Relaxed surfaces of Ag2HgSiSeS3 (Cm)

Miller indices refer to the conventional cell with roughly a = 8.1 Å, b = 8.1 Å, c = 7.1 Å, beta = 124.8°. A slab's termination, or an adsorbate's site, needn't be the most stable one. Unless it was free, the lattice is the bulk crystal's, which may come from another functional.

A (110) slab (16 Ag, 8 Hg, 24 S, 8 Se and 8 Si atoms), relaxed in r2SCAN with the first 24 atoms held:
64
Lattice="7.0478 0 0 -2.5316 10.3238 0 0 0 34.7497" pbc="T T F"
S 4.613 0.929 14.208
S -0.177 6.091 14.208
Si 0.942 4.376 14.825
Si 3.2 9.538 14.825
S 2.944 4.847 15.384
S -1.846 10.009 15.384
Ag 4.468 2.885 15.794
Ag -0.322 8.047 15.794
S -0.177 3.478 16.411
S 2.081 8.64 16.411
Hg 1.053 1.364 17.375
Hg 3.311 6.525 17.375
Se 3.465 2.029 18.164
Se -1.324 7.191 18.164
Ag -0.322 4.71 18.607
Ag 1.936 9.872 18.607
S 6.871 0.056 19.295
S 2.081 5.218 19.295
Si 3.2 3.502 19.912
Si -1.59 8.664 19.912
S 5.202 3.973 20.471
S 0.412 9.135 20.471
Ag -0.322 2.012 20.882
Ag 1.936 7.174 20.882
Se 1.27 9.228 7.693
Se 5.765 4.168 7.781
Hg -0.84 8.099 8.272
S 2.541 1.898 8.799
Ag 0.112 2.292 8.82
Ag 2.019 7.041 8.896
S 4.472 7.004 9.443
Si 3.553 0.281 9.625
Si 5.637 5.147 9.725
S 5.603 0.678 10.12
S 0.628 5.637 10.379
Ag 2.173 3.603 10.553
Ag 4.608 9.256 11.008
S 0.037 9.557 11.229
S 4.545 4.272 11.351
Hg 5.851 2.18 12.251
Hg 1.148 7.283 12.271
Se 1.204 2.918 13.058
Se 3.503 8.057 13.098
Ag 2.181 0.421 13.458
Ag 4.488 5.524 13.508
S 2.077 2.654 21.53
S 4.323 7.824 21.526
Hg 3.36 0.578 22.35
Hg 5.555 5.713 22.389
Se 0.917 6.258 23.246
Se 5.765 1.097 23.29
Ag 1.755 3.772 23.86
Ag 4.333 8.954 23.852
S 4.285 4.286 24.259
S -0.271 9.489 24.294
Si 5.495 2.662 24.976
Si 0.657 7.674 25.059
Ag 1.933 1.307 25.523
S 2.801 7.877 25.598
Ag 4.991 6.063 25.709
S 0.317 3.126 25.799
Hg 2.42 10.061 26.374
S 4.272 1.961 26.645
S -0.267 7.162 26.818

A (010) slab (10 Ag, 5 Hg, 15 S, 5 Se and 5 Si atoms), relaxed in r2SCAN with the first 12 atoms held:
40
Lattice="7.0478 0 0 -2.5316 6.6536 0 0 0 33.7164" pbc="T T F"
S 4.613 4.097 14.621
Ag 2.21 3.244 14.676
S 2.355 0.77 15.149
Ag 4.468 6.57 15.094
Si 3.474 0.136 16.858
S 5.475 0.867 16.858
Hg -1.205 3.471 16.858
Se 1.207 4.504 16.858
S 2.355 0.77 18.567
Ag 4.468 6.57 18.623
Ag 2.21 3.244 19.04
S 4.613 4.097 19.096
S 2.575 1.011 7.094
Ag 0.356 0.727 7.795
Se 1.258 4.583 8.497
Si 3.465 0.253 8.789
S 5.426 1.096 9.028
Hg -0.867 3.792 9.539
S 2.378 0.73 10.627
Ag 2.01 3.25 10.681
Ag 4.446 6.616 10.672
S 4.498 4.099 11.291
S 0.706 4.124 12.807
Hg 3.533 0.129 12.861
Se 5.973 1.152 12.922
Si 5.735 3.433 12.941
Se 5.973 1.152 20.795
Si 5.735 3.433 20.775
Hg 3.533 0.129 20.855
S 0.706 4.124 20.91
S 4.498 4.099 22.425
Ag 2.01 3.25 23.036
Ag 4.446 6.616 23.045
S 2.378 0.73 23.09
Hg -0.867 3.792 24.178
S 5.426 1.096 24.688
Si 3.465 0.253 24.927
Se 1.258 4.583 25.22
Ag 0.356 0.727 25.922
S 2.575 1.011 26.623

A (111) slab (8 Ag, 4 Hg, 12 S, 4 Se and 4 Si atoms), relaxed in r2SCAN with the first 13 atoms held:
32
Lattice="5.6342 0 0 2.705 10.2305 0 0 0 26.5149" pbc="T T F"
S 3.039 0.99 11.061
Ag 7.171 9.144 11.457
Se 5.301 7.265 12.024
Hg 6.877 5.186 12.306
S 5.433 2.994 12.451
Ag 1.305 0.983 12.893
S 2.823 9.116 13.622
Si 4.057 7.411 13.955
S 2.934 5.618 14.271
Ag 4.362 3.542 14.668
Se 2.491 1.663 15.235
Hg 6.772 9.815 15.516
S 5.328 7.623 15.662
S 5.608 9.854 7.245
S 5.864 6.397 7.51
Si 6.513 8.247 8.128
Se 5.213 2.491 8.697
Hg 1.448 0.756 8.939
Ag 6.766 4.58 8.906
S 2.577 8.453 9.288
Ag 4.359 6.556 9.519
S 3.044 4.547 10.444
Si 4.181 2.753 10.737
Ag 1.63 5.877 16.491
S 5.781 3.609 16.694
Si 1.268 1.824 17.206
S 2.898 10.191 17.437
Ag 3.703 7.685 17.497
Hg 4.005 4.454 18.153
Ag 4.019 0.876 18.628
Se 2.428 6.153 19.008
S 2.164 2.226 19.051

A (021) slab (8 Ag, 4 Hg, 12 S, 4 Se and 4 Si atoms), relaxed in r2SCAN with the first 11 atoms held:
32
Lattice="7.0417 0 0 -0.0716 8.0412 0 0 0 27.1819" pbc="T T F"
Ag 5.987 7.937 12.499
Si 2.298 2.084 12.602
Hg 2.334 6.175 12.651
Ag 5.789 3.914 12.845
S 0.28 1.962 13.299
S 3.315 3.822 13.301
Se 3.559 0.353 13.445
S -0.052 5.98 13.737
Ag 3.811 3.896 15.768
Hg 0.158 2.134 15.92
Si 0.051 6.085 15.871
S 4.318 6.124 7.07
Si 4.442 6.177 9.026
Ag 1.169 4.09 9.756
Ag 0.932 7.897 9.838
Hg 4.788 2.126 9.866
S 5.565 7.855 9.974
Se 5.718 4.458 10.134
S 2.547 6.087 10.078
S 2.215 1.978 10.469
Ag 3.556 7.933 16.104
S 5.079 5.967 16.558
S 1.084 7.81 16.586
Se 1.313 4.367 16.748
S 4.792 1.943 17.028
Ag 1.014 0.462 18.99
Hg 5.344 6.009 19.15
Si 4.658 2.03 19.165
Ag 0.93 3.42 19.205
S 2.729 1.944 19.991
S 5.675 3.708 20.088
Se 5.784 0.26 20.243

A (221) slab (12 Ag, 6 Hg, 18 S, 6 Se and 6 Si atoms), relaxed in r2SCAN with the first 16 atoms held:
48
Lattice="5.6342 0 0 -0.1197 16.1548 0 0 0 24.9976" pbc="T T F"
Ag 1.305 0.83 11.3
S 5.433 2.888 11.267
Ag 1.537 9.113 11.516
S 0.109 11.227 11.539
Hg 1.243 5.066 11.56
Si 1.232 13.046 11.585
S -0.001 14.784 11.598
Se 5.301 7.158 11.697
Ag 4.01 10.856 13.334
S 2.504 12.915 13.3
Ag 4.362 2.985 13.549
S 2.934 5.098 13.573
Si 4.057 6.918 13.619
S 2.823 8.655 13.631
Hg 3.948 15.092 13.593
Se 2.491 1.03 13.731
S 5.431 15.208 6.921
S 0.273 7.262 7.187
S 5.553 10.655 7.429
Se 5.301 3.007 7.538
Ag 0.545 13.062 7.713
Hg 1.307 0.683 7.985
Ag 1.064 5.085 8.1
Si 0.967 8.976 8.05
Ag 4.3 6.927 9.105
S 2.649 9.003 9.245
Ag 4.594 15.131 9.268
Si 4.206 3.01 9.491
Hg 4.167 11.454 9.487
S 3.128 1.138 9.604
S 3.013 4.802 9.612
Se 2.43 13.329 9.635
S 5.277 6.693 15.377
S 0.177 2.654 15.569
Hg 1.058 8.728 15.602
S 0.042 15.147 15.587
Si 1.308 0.817 15.714
Se 5.353 11.104 15.682
Ag 1.612 13.144 15.721
Ag 1.707 4.873 15.812
Si 3.596 11.004 17.038
Ag 3.649 14.951 17.025
Hg 4.001 3.183 17.155
Ag 3.468 6.874 17.174
S 2.422 0.813 17.465
S 2.69 9.248 17.625
S 2.87 12.716 17.875
Se 2.521 4.818 18.295

A (11-2) slab (8 Ag, 4 Hg, 12 S, 4 Se and 4 Si atoms), relaxed in r2SCAN with the first 12 atoms held:
32
Lattice="5.6342 0 0 -2.6154 10.3028 0 0 0 26.9577" pbc="T T F"
Hg 1.347 2.723 11.338
S 3.032 4.743 11.357
Ag 1.747 6.756 12.151
S 2.818 9.024 12.425
Si 4.162 0.392 12.833
Se -0.229 2.249 13.381
Ag 4.219 4.68 13.577
S 0.319 6.391 14.233
S 2.928 0.099 14.545
Hg -1.373 8.382 14.526
Ag 1.642 2.112 15.34
S 2.713 4.38 15.614
S 3.427 5.564 7.761
S 3.023 9.431 7.85
Ag 1.542 4.234 8.127
Hg 1.545 7.824 8.741
Ag 4.569 0.789 9.226
S -0.233 3.224 9.296
Si 4.254 5.035 9.599
Ag -1.537 9.3 10.113
Se -0.195 6.895 10.329
S 2.932 0.662 11.094
Si 1.428 6.021 16.013
Se 2.617 7.946 16.532
Ag 1.168 10.213 16.966
S 0.132 1.623 17.351
Hg 4.208 4.117 17.797
S 0.421 5.761 17.873
Ag -0.814 7.918 17.908
Si 1.81 1.396 18.528
S -0.059 9.884 19.15
Se 2.696 3.101 19.613

A (111) slab (12 Ag, 6 Hg, 18 S, 6 Se and 6 Si atoms), relaxed in r2SCAN with the first 16 atoms held:
48
Lattice="5.6342 0 0 2.705 10.2305 0 0 0 32.9367" pbc="T T F"
S 2.823 9.116 13.622
Si 4.057 7.411 13.955
S 2.934 5.618 14.271
Ag 4.362 3.542 14.668
Se 2.491 1.663 15.235
Hg 6.772 9.815 15.516
S 5.328 7.623 15.662
Ag 6.834 5.612 16.104
S 5.648 3.514 16.833
Si 1.248 1.809 17.166
S 0.124 0.016 17.482
Ag 4.257 8.171 17.879
Se 2.386 6.291 18.446
Hg 3.963 4.213 18.727
S 2.519 2.021 18.873
Ag 4.025 0.01 19.315
S 5.498 9.78 7.342
S 5.811 6.329 7.464
Si 6.403 8.157 8.211
Se 5.158 2.425 8.729
Ag 6.72 4.506 8.864
Hg 1.433 0.744 9.037
S 2.473 8.357 9.362
Ag 4.457 6.602 9.56
S 3.038 4.586 10.363
Si 4.158 2.795 10.768
S 2.959 1.086 11.191
Ag 7.23 9.379 11.455
Se 5.327 7.356 12.02
Hg 6.976 5.329 12.212
S 5.464 3.124 12.419
Ag 1.15 1.062 12.979
S 5.57 8.14 20.031
Si 6.788 6.418 20.379
S 5.558 4.708 20.75
Ag 1.268 2.59 20.982
Se 5.216 0.646 21.691
Hg 3.864 8.783 21.919
S 2.457 6.596 22.075
S 2.825 2.59 23.012
Ag 4.305 4.846 23.037
Si 3.955 0.84 23.627
Ag 6.437 6.725 23.898
S 5.578 9.211 23.875
Hg 1.15 3.485 24.54
Ag 3.77 10.171 25.046
S 4.829 1.278 25.469
Se 5.242 5.17 25.471

A (010) slab (6 Ag, 3 Hg, 9 S, 3 Se and 3 Si atoms), relaxed in r2SCAN+rVV10:
24
Lattice="6.9837 0 0 -2.4805 6.6404 0 0 0 25.6177" pbc="T T F"
S 2.524 0.879 7.025
Ag 0.316 0.582 7.731
Se 1.26 4.446 8.469
Si 3.372 0.12 8.74
S 5.344 0.952 8.975
Hg -0.878 3.549 9.409
S 2.309 0.606 10.575
Ag 4.4 6.442 10.603
Ag 1.899 3.121 10.703
S 4.398 3.959 11.15
Hg 3.465 0.024 12.809
Se 5.896 1.041 12.809
Si 5.601 3.309 12.809
S 0.646 3.993 12.809
S 4.398 3.959 14.468
Ag 1.899 3.121 14.914
S 2.309 0.606 15.043
Ag 4.4 6.442 15.014
Hg -0.878 3.549 16.209
S 5.344 0.952 16.643
Si 3.372 0.12 16.878
Se 1.26 4.446 17.149
Ag 0.316 0.582 17.887
S 2.524 0.879 18.592

A (110) slab (12 Ag, 6 Hg, 18 S, 6 Se and 6 Si atoms), relaxed in r2SCAN+rVV10 with the first 18 atoms held:
48
Lattice="6.9837 0 0 -2.4805 10.2521 0 0 0 29.5776" pbc="T T F"
Hg 5.851 2.298 12.259
Hg 1.119 7.424 12.259
Se 1.285 2.92 12.991
Se 3.537 8.046 12.991
Ag 2.167 0.381 13.404
Ag 4.418 5.507 13.404
S 4.56 0.951 14.078
S -0.172 6.077 14.078
Si 0.976 4.396 14.728
Si 3.228 9.522 14.728
S 2.948 4.903 15.323
S -1.784 10.029 15.323
Ag 4.418 2.911 15.611
Ag -0.314 8.037 15.611
S -0.172 3.485 16.282
S 2.079 8.611 16.282
Hg 1.119 1.473 17.318
Hg 3.371 6.599 17.318
Se 1.319 9.21 7.632
Se 5.746 4.205 7.699
Hg -0.802 8.09 8.192
S 2.512 1.947 8.689
Ag 0.079 2.301 8.779
Ag 1.96 7.005 8.856
S 4.421 6.995 9.335
Si 3.534 0.353 9.543
Si 5.611 5.159 9.654
S 5.549 0.755 10.111
Ag 2.129 3.635 10.442
S 0.615 5.664 10.393
Ag 4.548 9.175 10.829
S 0.02 9.565 11.132
S 4.491 4.271 11.258
Se -1.192 7.155 18.043
Se 3.563 2.02 18.095
Ag -0.494 4.597 18.531
Ag 2.09 9.75 18.542
S 2.031 5.173 19.056
S -0.004 0.062 19.175
Si 3.286 3.587 19.776
Si -1.493 8.503 19.889
Ag -0.241 2.255 20.327
S 0.646 8.745 20.407
Ag 2.708 6.993 20.484
S 5.149 4.096 20.578
Hg 2.761 0.678 21.168
S 2.072 2.894 21.453
S 4.577 7.934 21.629

A (11-1) slab (12 Ag, 6 Hg, 18 S, 6 Se and 6 Si atoms), relaxed in r2SCAN+rVV10 with the first 18 atoms held:
48
Lattice="6.9763 0 0 -2.7094 10.3526 0 0 0 29.4461" pbc="T T F"
Hg 2.28 3.881 12.215
Hg 4.414 9.057 12.215
S -0.074 2.956 12.841
S 2.06 8.132 12.841
Ag 3.793 0.061 13.072
Ag -1.049 5.238 13.072
Se 3.463 5.061 14.209
Se -1.379 10.237 14.209
Si 0.035 1.746 14.599
Si 2.169 6.922 14.599
S 4.998 1.173 15.026
S 0.155 6.35 15.026
Ag 3.461 2.931 15.9
Ag -1.381 8.107 15.9
S 1.001 2.707 16.225
S 3.134 7.883 16.225
Hg 0.041 4.966 17.231
Hg 2.175 10.142 17.231
S 4.09 7.007 7.695
S 2.235 1.818 7.789
Hg -0.807 8.048 8.179
Se 5.329 3.961 8.548
Ag 3.485 9.171 8.719
Ag 0.866 3.614 8.751
Se 0.961 9.303 9.313
Si 4.299 5.706 9.476
Si 2.349 0.895 9.591
S 2.27 5.295 10.024
S 0.345 0.33 10.247
Ag 5.785 2.382 10.53
Ag 0.745 7.036 10.953
S -1.712 6.718 11.121
S 3.409 1.716 11.263
S -0.2 9.31 17.861
S 4.631 4.033 17.958
Ag 3.535 6.273 18.094
Ag 1.819 1.402 18.187
Se 6.182 1.003 19.134
Se 1.064 6.213 19.262
Si 4.727 2.712 19.656
Si -0.142 8.209 19.691
S 4.684 7.794 19.972
Ag 1.144 3.765 20.286
S 2.873 2.072 20.352
Ag 2.723 9.357 20.55
Hg 5.129 5.696 20.916
S 5.798 3.502 21.387
S 0.57 8.864 21.486

A (110) slab (16 Ag, 8 Hg, 24 S, 8 Se and 8 Si atoms), relaxed in r2SCAN+rVV10 with the first 24 atoms held:
64
Lattice="6.9837 0 0 -2.4805 10.2521 0 0 0 34.6368" pbc="T T F"
S 4.56 0.951 14.078
S -0.172 6.077 14.078
Si 0.976 4.396 14.728
Si 3.228 9.522 14.728
S 2.948 4.903 15.323
S -1.784 10.029 15.323
Ag 4.418 2.911 15.611
Ag -0.314 8.037 15.611
S -0.172 3.485 16.282
S 2.079 8.611 16.282
Hg 1.119 1.473 17.318
Hg 3.371 6.599 17.318
Se 3.537 2.095 18.05
Se -1.195 7.221 18.05
Ag -0.314 4.682 18.463
Ag 1.938 9.808 18.463
S 6.812 0.126 19.137
S 2.079 5.252 19.137
Si 3.228 3.571 19.787
Si -1.504 8.697 19.787
S 5.2 4.078 20.383
S 0.468 9.204 20.383
Ag -0.314 2.086 20.67
Ag 1.938 7.212 20.67
Se 1.331 9.171 7.593
Se 5.731 4.277 7.688
Hg -0.784 8.096 8.257
S 2.576 1.928 8.659
Ag 0.154 2.397 8.688
Ag 2.067 7.027 8.862
Si 3.598 0.326 9.499
S 4.484 7.048 9.503
Si 5.616 5.174 9.673
S 5.65 0.738 9.971
S 0.683 5.607 10.323
Ag 2.189 3.567 10.453
Ag 4.692 9.377 11.067
S 0.186 9.514 11.119
S 4.536 4.223 11.262
Hg 5.875 2.162 12.16
Hg 1.256 7.222 12.202
Se 1.273 2.925 12.98
Se 3.58 8.035 13.024
Ag 2.126 0.362 13.331
Ag 4.445 5.43 13.406
S 2.074 2.71 21.375
S 4.311 7.864 21.378
Hg 3.426 0.724 22.252
Hg -1.402 5.829 22.301
Se 1.027 6.326 23.087
Se 5.825 1.213 23.155
Ag 1.769 3.817 23.665
Ag 4.377 8.978 23.684
S 4.291 4.375 24.093
S -0.176 9.523 24.146
Si 5.519 2.781 24.836
Si 0.75 7.71 24.916
Ag 1.956 1.402 25.351
Ag 4.966 6.19 25.52
S 2.885 7.931 25.466
S 0.395 3.257 25.668
Hg 2.498 10.12 26.219
S 4.283 2.083 26.492
S -0.173 7.173 26.663

A (111) slab (8 Ag, 4 Hg, 12 S, 4 Se and 4 Si atoms), relaxed in r2SCAN+rVV10 with the first 13 atoms held:
32
Lattice="5.5987 0 0 2.64 10.1396 0 0 0 26.3392" pbc="T T F"
S 3.044 0.944 10.972
Ag 7.169 9.048 11.367
Se 5.199 7.257 11.921
Hg 6.74 5.19 12.267
S 5.418 2.948 12.362
Ag 1.306 0.914 12.758
S 2.714 9.049 13.581
Si 3.971 7.364 13.864
S 2.894 5.543 14.162
Ag 4.379 3.506 14.557
Se 2.409 1.716 15.111
Hg 6.59 9.789 15.457
S 5.268 7.546 15.552
S 5.533 9.786 7.181
S 5.815 6.318 7.404
Si 6.438 8.172 8.041
Se 5.166 2.481 8.615
Hg 1.42 0.742 8.897
Ag 6.728 4.561 8.869
S 2.55 8.363 9.196
Ag 4.335 6.473 9.418
S 3.008 4.527 10.42
Si 4.143 2.737 10.657
Ag 1.575 5.791 16.349
S 5.656 3.597 16.649
Si 1.205 1.82 17.097
S 2.826 10.067 17.307
Ag 3.658 7.532 17.369
Hg 3.829 4.406 18.084
Ag 3.941 0.799 18.469
S 2.128 2.19 18.942
Se 2.262 6.147 18.899

A (021) slab (8 Ag, 4 Hg, 12 S, 4 Se and 4 Si atoms), relaxed in r2SCAN+rVV10 with the first 11 atoms held:
32
Lattice="6.9763 0 0 -0.1058 8.0226 0 0 0 27.0959" pbc="T T F"
Ag 5.927 7.845 12.426
Si 2.275 2.092 12.564
Hg 2.28 6.251 12.605
Ag 5.701 3.83 12.839
S 3.24 3.859 13.232
S 0.261 1.912 13.255
Se 3.569 0.396 13.424
S -0.074 5.92 13.672
Ag 3.793 3.805 15.662
Hg 0.147 2.211 15.841
Si 0.035 6.075 15.8
S 4.268 6.097 7.047
Si 4.384 6.201 9
Ag 1.165 4.033 9.748
Ag 0.875 7.839 9.824
Hg 4.759 2.218 9.876
S 5.46 7.909 9.93
S 2.498 6.062 10.053
Se 5.683 4.538 10.158
S 2.199 1.941 10.436
Ag 3.494 7.854 16.068
S 5.001 5.903 16.476
S 1.029 7.828 16.478
Se 1.333 4.395 16.69
S 4.751 1.9 16.959
Ag 0.986 0.442 18.869
Hg 5.257 6.004 19.05
Si 4.603 2.02 19.095
Ag 0.908 3.413 19.103
S 2.673 1.921 19.911
S 5.602 3.708 20.003
Se 5.724 0.251 20.174

A (11-2) slab (8 Ag, 4 Hg, 12 S, 4 Se and 4 Si atoms), relaxed in r2SCAN+rVV10 with the first 12 atoms held:
32
Lattice="5.5987 0 0 -2.5083 10.2453 0 0 0 26.9396" pbc="T T F"
S 3.015 4.664 11.349
Hg 1.292 2.647 11.371
Ag 1.87 6.732 12.138
S 2.91 8.983 12.399
Si 4.121 0.38 12.831
Se -0.25 2.233 13.425
Ag 4.247 4.717 13.515
S 0.386 6.375 14.181
S 2.865 0.043 14.507
Hg -1.367 8.271 14.528
Ag 1.72 2.111 15.295
S 2.759 4.362 15.557
S 3.463 5.558 7.779
S 3.044 9.342 7.858
Ag 1.581 4.232 8.155
Hg 1.568 7.773 8.817
Ag 4.552 0.805 9.219
S -0.19 3.195 9.297
Si 4.258 4.999 9.621
Ag -1.407 9.26 10.073
Se -0.162 6.837 10.406
S 2.915 0.655 11.079
Si 1.455 5.978 15.984
Se 2.622 7.904 16.537
Ag 1.184 10.188 16.913
S 0.119 1.604 17.26
Hg 4.231 4.034 17.729
S 0.452 5.704 17.835
Ag -0.751 7.872 17.853
Si 1.793 1.39 18.455
S 0.01 9.821 19.11
Se 2.657 3.103 19.541

A (221) slab (12 Ag, 6 Hg, 18 S, 6 Se and 6 Si atoms), relaxed in r2SCAN+rVV10 with the first 16 atoms held:
48
Lattice="5.5987 0 0 -0.1685 16.0022 0 0 0 24.9517" pbc="T T F"
Ag 1.306 0.771 11.243
S 5.418 2.843 11.26
Ag 1.57 9.019 11.501
S 0.086 11.094 11.52
Hg 1.142 5.06 11.614
Si 1.163 12.938 11.591
S -0.094 14.646 11.649
Se 5.199 7.154 11.687
Ag 3.946 10.707 13.265
S 2.459 12.78 13.282
Ag 4.379 2.953 13.523
S 2.894 5.027 13.542
Si 3.971 6.871 13.612
Hg 3.782 14.996 13.635
Se 2.409 1.088 13.709
S 2.714 8.58 13.671
S 5.308 15.071 6.937
S 0.278 7.165 7.14
S 5.454 10.552 7.438
Se 5.255 3.013 7.543
Ag 0.467 12.94 7.764
Hg 1.271 0.703 7.992
Si 0.917 8.881 8.043
Ag 1.091 5.045 8.166
Ag 4.303 6.87 9.069
S 2.611 8.905 9.231
Ag 4.563 14.992 9.313
Si 4.17 3.004 9.5
Hg 4.064 11.34 9.513
S 3.117 1.122 9.589
Se 2.36 13.242 9.65
S 2.999 4.793 9.687
S 5.214 6.63 15.351
S -0.012 14.993 15.547
S 0.112 2.663 15.592
Hg 0.893 8.735 15.624
Se 5.207 11.092 15.646
Si 1.256 0.839 15.703
Ag 1.611 13.011 15.675
Ag 1.67 4.843 15.757
Si 3.448 10.969 17.01
Ag 3.585 14.853 16.976
Hg 3.876 3.19 17.147
Ag 3.393 6.839 17.102
S 2.365 0.821 17.458
S 2.585 9.192 17.594
S 2.741 12.667 17.895
Se 2.395 4.834 18.27

A (111) slab (12 Ag, 6 Hg, 18 S, 6 Se and 6 Si atoms), relaxed in r2SCAN+rVV10 with the first 16 atoms held:
48
Lattice="5.5987 0 0 2.64 10.1396 0 0 0 32.7198" pbc="T T F"
S 2.714 9.049 13.581
Si 3.971 7.364 13.864
S 2.894 5.543 14.162
Ag 4.379 3.506 14.557
Se 2.409 1.716 15.111
Hg 6.59 9.789 15.457
S 5.268 7.546 15.552
Ag 6.755 5.512 15.949
S 5.523 3.508 16.771
Si 1.181 1.823 17.054
S 0.104 0.001 17.353
Ag 4.228 8.105 17.748
Se 2.258 6.314 18.302
Hg 3.8 4.248 18.647
S 2.478 2.005 18.743
Ag 6.605 10.11 19.139
S 5.442 9.747 7.33
S 5.737 6.276 7.381
Si 6.31 8.093 8.17
Se 5.076 2.416 8.64
Ag 6.651 4.472 8.805
Hg 1.33 0.691 9.018
S 2.438 8.254 9.309
Ag 4.472 6.554 9.522
S 2.99 4.593 10.294
Si 4.093 2.794 10.678
S 2.923 1.074 11.124
Ag 7.241 9.375 11.356
Se 5.261 7.379 11.941
Hg 6.875 5.34 12.125
S 5.427 3.121 12.31
Ag 1.099 1.037 12.862
S 5.406 8.099 19.946
Si 6.646 6.394 20.248
S 5.44 4.667 20.619
Ag 1.23 2.586 20.815
Se 5.077 0.705 21.534
Hg 3.688 8.782 21.812
S 2.373 6.552 21.926
S 2.692 2.606 22.891
Ag 4.19 4.81 22.885
Si 3.837 0.865 23.484
Ag 6.332 6.632 23.732
S 5.438 9.125 23.731
Hg 0.99 3.472 24.407
Ag 3.611 10.064 24.881
S 4.728 1.295 25.322
Se 5.063 5.182 25.336
